Relaxed structures: MgAg2GeS4

In MgAg2GeS4, one Ge atom in 5 was replaced by Ga, Sn or Pb. All runs used one cell of 40 atoms, in which the atoms and the lattice relaxed.

Ga substituting for Ge in MgAg2GeS4 (I-4), 1 in 5, relaxed in r2SCAN:
{"group": "I-4", "cell": {"a": 12.85, "c": 10.825}, "sites": [["Ag", "2b", 0, 0, 0.5], ["Ag", "2c", 0, 0.5, 0.25], ["Ag", "8g", 0.0972, 0.203, 0.7472], ["Ag", "8g", 0.102, 0.6982, 0.0011], ["Ga", "2d", 0, 0.5, 0.75], ["Ge", "8g", 0.1007, 0.1999, 0.2486], ["Mg", "2a", 0, 0, 0], ["Mg", "8g", 0.0978, 0.7018, 0.4996], ["S", "8g", 0.0361, 0.8425, 0.365], ["S", "8g", 0.0412, 0.3616, 0.628], ["S", "8g", 0.0598, 0.3359, 0.1305], ["S", "8g", 0.064, 0.8579, 0.8702], ["S", "8g", 0.2371, 0.2401, 0.3668]]}

Ga substituting for Ge in MgAg2GeS4 (I-4), 1 in 5, relaxed in PBEsol:
{"group": "I-4", "cell": {"a": 12.629, "c": 10.91}, "sites": [["Ag", "2b", 0, 0, 0.5], ["Ag", "2c", 0, 0.5, 0.25], ["Ag", "8g", 0.0973, 0.2019, 0.7475], ["Ag", "8g", 0.1017, 0.699, 0.0011], ["Ga", "2d", 0, 0.5, 0.75], ["Ge", "8g", 0.1009, 0.2003, 0.249], ["Mg", "2a", 0, 0, 0], ["Mg", "8g", 0.098, 0.7015, 0.5001], ["S", "8g", 0.0377, 0.8451, 0.366], ["S", "8g", 0.0442, 0.3601, 0.6285], ["S", "8g", 0.0565, 0.3381, 0.1305], ["S", "8g", 0.062, 0.8551, 0.8698], ["S", "8g", 0.2398, 0.2435, 0.3667]]}

Ga substituting for Ge in MgAg2GeS4 (I-4), 1 in 5, relaxed in r2SCAN+rVV10:
{"group": "I-4", "cell": {"a": 12.791, "c": 10.772}, "sites": [["Ag", "2b", 0, 0, 0.5], ["Ag", "2c", 0, 0.5, 0.25], ["Ag", "8g", 0.0973, 0.2029, 0.7477], ["Ag", "8g", 0.1017, 0.6983, 0.0015], ["Ga", "2d", 0, 0.5, 0.75], ["Ge", "8g", 0.1008, 0.1999, 0.2487], ["Mg", "2a", 0, 0, 0], ["Mg", "8g", 0.0978, 0.702, 0.4996], ["S", "8g", 0.0365, 0.8429, 0.3651], ["S", "8g", 0.0416, 0.3614, 0.6279], ["S", "8g", 0.0597, 0.3363, 0.1303], ["S", "8g", 0.0635, 0.8575, 0.8705], ["S", "8g", 0.2376, 0.2404, 0.367]]}

Sn substituting for Ge in MgAg2GeS4 (I-4), 1 in 5, relaxed in r2SCAN:
{"group": "I-4", "cell": {"a": 12.899, "c": 10.897}, "sites": [["Ag", "2b", 0, 0, 0.5], ["Ag", "2c", 0, 0.5, 0.25], ["Ag", "8g", 0.098, 0.197, 0.7516], ["Ag", "8g", 0.0998, 0.7028, 0.0097], ["Ge", "8g", 0.1024, 0.1989, 0.2484], ["Mg", "2a", 0, 0, 0], ["Mg", "8g", 0.0992, 0.7041, 0.4956], ["S", "8g", 0.0336, 0.8431, 0.3647], ["S", "8g", 0.0451, 0.3551, 0.6213], ["S", "8g", 0.062, 0.336, 0.1328], ["S", "8g", 0.0646, 0.8582, 0.872], ["S", "8g", 0.2376, 0.7618, 0.6337], ["Sn", "2d", 0, 0.5, 0.75]]}

Sn substituting for Ge in MgAg2GeS4 (I-4), 1 in 5, relaxed in PBEsol:
{"group": "I-4", "cell": {"a": 12.668, "c": 10.99}, "sites": [["Ag", "2b", 0, 0, 0.5], ["Ag", "2c", 0, 0.5, 0.25], ["Ag", "8g", 0.0975, 0.1964, 0.7501], ["Ag", "8g", 0.1004, 0.703, 0.0085], ["Ge", "8g", 0.1025, 0.1993, 0.2485], ["Mg", "2a", 0, 0, 0], ["Mg", "8g", 0.1, 0.7038, 0.4959], ["S", "8g", 0.0349, 0.8457, 0.3657], ["S", "8g", 0.0479, 0.3531, 0.6213], ["S", "8g", 0.0583, 0.338, 0.1325], ["S", "8g", 0.0625, 0.8553, 0.8714], ["S", "8g", 0.2411, 0.7589, 0.6345], ["Sn", "2d", 0, 0.5, 0.75]]}

Sn substituting for Ge in MgAg2GeS4 (I-4), 1 in 5, relaxed in r2SCAN+rVV10:
{"group": "I-4", "cell": {"a": 12.836, "c": 10.846}, "sites": [["Ag", "2b", 0, 0, 0.5], ["Ag", "2c", 0, 0.5, 0.25], ["Ag", "8g", 0.0977, 0.1969, 0.7519], ["Ag", "8g", 0.0997, 0.7027, 0.0105], ["Ge", "8g", 0.1026, 0.1989, 0.2483], ["Mg", "2a", 0, 0, 0], ["Mg", "8g", 0.099, 0.7042, 0.4956], ["S", "8g", 0.0338, 0.8436, 0.3647], ["S", "8g", 0.0458, 0.3547, 0.6211], ["S", "8g", 0.0619, 0.3365, 0.1327], ["S", "8g", 0.0643, 0.8577, 0.8725], ["S", "8g", 0.2377, 0.7611, 0.6337], ["Sn", "2d", 0, 0.5, 0.75]]}

Pb substituting for Ge in MgAg2GeS4 (I-4), 1 in 5, relaxed in r2SCAN:
{"group": "I-4", "cell": {"a": 12.904, "c": 10.951}, "sites": [["Ag", "2b", 0, 0, 0.5], ["Ag", "2c", 0, 0.5, 0.25], ["Ag", "8g", 0.0956, 0.1959, 0.7493], ["Ag", "8g", 0.101, 0.7039, 0.0151], ["Ge", "8g", 0.1037, 0.1983, 0.2474], ["Mg", "2a", 0, 0, 0], ["Mg", "8g", 0.0991, 0.7059, 0.4935], ["Pb", "2d", 0, 0.5, 0.75], ["S", "8g", 0.0321, 0.8443, 0.3631], ["S", "8g", 0.0485, 0.3499, 0.6143], ["S", "8g", 0.063, 0.3358, 0.1333], ["S", "8g", 0.0645, 0.8574, 0.8737], ["S", "8g", 0.2359, 0.7596, 0.636]]}

Pb substituting for Ge in MgAg2GeS4 (I-4), 1 in 5, relaxed in PBEsol:
{"group": "I-4", "cell": {"a": 12.675, "c": 11.039}, "sites": [["Ag", "2b", 0, 0, 0.5], ["Ag", "2c", 0, 0.5, 0.25], ["Ag", "8g", 0.095, 0.195, 0.7474], ["Ag", "8g", 0.1019, 0.7041, 0.0134], ["Ge", "8g", 0.104, 0.1989, 0.2474], ["Mg", "2a", 0, 0, 0], ["Mg", "8g", 0.1002, 0.7056, 0.4939], ["Pb", "2d", 0, 0.5, 0.75], ["S", "8g", 0.0331, 0.8467, 0.3643], ["S", "8g", 0.0509, 0.3476, 0.6142], ["S", "8g", 0.0591, 0.3378, 0.133], ["S", "8g", 0.0625, 0.8544, 0.873], ["S", "8g", 0.2396, 0.7563, 0.6372]]}

Pb substituting for Ge in MgAg2GeS4 (I-4), 1 in 5, relaxed in r2SCAN+rVV10:
{"group": "I-4", "cell": {"a": 12.84, "c": 10.9}, "sites": [["Ag", "2b", 0, 0, 0.5], ["Ag", "2c", 0, 0.5, 0.25], ["Ag", "8g", 0.0954, 0.1959, 0.7496], ["Ag", "8g", 0.1009, 0.7041, 0.0163], ["Ge", "8g", 0.1041, 0.1982, 0.2472], ["Mg", "2a", 0, 0, 0], ["Mg", "8g", 0.0987, 0.7061, 0.4935], ["Pb", "2d", 0, 0.5, 0.75], ["S", "8g", 0.0323, 0.8447, 0.363], ["S", "8g", 0.0493, 0.3497, 0.614], ["S", "8g", 0.063, 0.3363, 0.1333], ["S", "8g", 0.0642, 0.8568, 0.8743], ["S", "8g", 0.2358, 0.7588, 0.6361]]}
